Relaxed structures from a DFT study of C on O's site next to a vacancy of O in ZrO2 (P21/c); on the O site with 4 Zr at a mean 2.21 Å and the O site with 3 Zr at a mean 2.09 Å

They can include metastable forms, forms that only their symmetry keeps from distorting, and reference structures, such as a clean host or a free molecule. Many lattices were held, and may come from another functional. Learned potentials proposed many of the starting structures, and made any amorphous part.

A supercell with the defect (1 C, 94 O and 48 Zr atoms, charge -1, net moment 1 μB), relaxed in HSE06:
143
Lattice="-4.2917 -10.4497 -5.2508 4.2917 -10.4497 5.2508 -11.1685 5.2249 5.2802" pbc="T T T"
Zr -3.375 -10.235 -3.721
O -4.955 -9.106 -2.744
O -4.511 -11.792 -2.501
O -4.492 -6.569 -2.493
O -2.594 -14.751 -1.865
O -7.786 -9.586 -1.824
O -2.626 -9.551 -1.831
O -2.625 -4.332 -1.827
Zr -6.096 -10.656 -1.52
Zr -6.068 -5.455 -1.513
Zr -3.808 -13.27 -1.107
Zr -3.826 -8.067 -1.094
Zr -9.075 -7.968 -1.038
O -2.102 -17.39 -0.8
O -7.258 -12.186 -0.772
O -2.107 -12.149 -0.776
O -7.254 -6.947 -0.794
O -2.11 -6.947 -0.79
O -0.232 -19.634 -0.124
O -5.363 -14.406 -0.133
O -0.228 -14.407 -0.111
O -10.552 -9.282 -0.06
O -5.376 -9.184 -0.114
O -0.222 -9.178 -0.13
O -5.381 -3.96 -0.109
O -0.254 -3.966 -0.136
C -10.279 -6.502 0.039
O -4.924 -11.72 0.134
O -4.927 -6.498 0.136
O -3.031 -13.953 0.772
O -8.194 -8.759 0.807
O -3.038 -8.742 0.789
O -13.365 -3.492 0.834
O -8.187 -3.526 0.781
O -3.051 -3.515 0.8
Zr -1.332 -18.071 1.103
Zr -6.479 -12.837 1.103
Zr -1.337 -12.833 1.112
Zr -6.517 -7.615 1.105
Zr -1.329 -7.614 1.095
Zr -11.63 -2.39 1.113
Zr -6.504 -2.394 1.122
Zr -1.348 -2.385 1.109
Zr -11.619 -7.64 1.193
Zr -4.219 -15.461 1.502
Zr 0.9 -15.454 1.534
Zr -9.385 -10.242 1.542
Zr -4.242 -10.222 1.534
Zr 0.911 -10.227 1.526
Zr -9.465 -5.051 1.47
Zr -4.254 -5.009 1.538
Zr 0.926 -4.994 1.507
Zr -4.246 0.241 1.569
O -2.503 -16.555 1.818
O -7.698 -6.127 1.848
O -2.54 -6.136 1.842
O -2.543 -0.901 1.832
O -7.68 -11.37 1.856
O -2.536 -11.35 1.857
O -12.883 -6.144 1.878
O -7.703 -0.909 1.866
O -5.774 -14.319 2.494
O -0.654 -14.321 2.514
O -5.805 -9.106 2.514
O -0.652 -9.101 2.505
O -10.987 -3.896 2.508
O -5.81 -3.884 2.523
O -0.645 -3.882 2.491
O -5.839 1.358 2.534
O -5.301 -16.993 2.637
O -10.928 -9.14 2.571
O -0.194 -6.565 2.73
O -10.514 -11.813 2.779
O -5.345 -11.783 2.76
O -0.203 -11.784 2.769
O -10.523 -6.576 2.825
O -5.363 -6.563 2.764
O -10.509 -1.354 2.766
O -5.367 -1.349 2.779
O -3.458 -14.762 3.398
O -8.609 -9.551 3.44
O 1.674 -9.557 3.422
O -3.463 -9.525 3.413
O -3.471 -4.324 3.416
O -8.608 0.962 3.418
O -8.676 -14.835 3.494
O -8.639 -4.328 3.452
Zr -6.822 -15.819 3.704
Zr -6.911 -10.669 3.745
Zr -1.76 -10.66 3.745
Zr -6.948 -5.442 3.732
Zr -1.76 -5.445 3.716
Zr -12.091 -0.246 3.74
Zr -12.065 -10.674 3.754
Zr -12.079 -5.444 3.752
Zr -6.913 -0.227 3.759
Zr -9.82 -13.298 4.185
Zr -4.643 -13.268 4.162
Zr 0.469 -13.284 4.166
Zr -9.824 -8.072 4.188
Zr -4.677 -8.05 4.161
Zr 0.48 -8.053 4.151
Zr -9.819 -2.851 4.158
Zr -4.682 -2.853 4.178
Zr -9.906 2.342 4.162
O -8.122 -12.16 4.478
O 2.188 -12.171 4.461
O -2.96 -12.134 4.489
O -8.121 -6.943 4.49
O -2.984 -6.897 4.501
O -8.125 -1.703 4.492
O -6.241 -14.273 5.113
O -6.242 -9.157 5.141
O -1.086 -9.17 5.141
O -6.241 -3.967 5.153
O -0.625 -6.491 5.33
O -10.944 -11.719 5.407
O -5.781 -11.673 5.388
O -0.636 -11.718 5.399
O -10.945 -6.494 5.426
O -5.789 -6.497 5.405
O -10.942 -1.264 5.392
O -5.767 -1.324 5.408
O -10.943 3.948 5.398
O -3.892 -8.761 6.024
O 1.242 -8.725 6.047
O -9.079 1.731 5.991
O -9.064 -8.738 6.076
O -3.881 -3.569 6.073
O -9.068 -3.505 6.074
Zr -7.355 -7.615 6.369
Zr -2.19 -7.611 6.361
Zr -7.347 -2.401 6.378
Zr -5.094 -10.214 6.786
Zr -5.106 -5.03 6.824
O -8.556 -11.343 7.11
O -8.549 -6.12 7.113
O -8.538 -0.887 7.105
O -3.461 -6.244 7.218
O -6.686 -9.127 7.764
O -6.674 -3.9 7.773
O -6.232 -6.586 8.034
Zr -7.787 -5.447 9.009
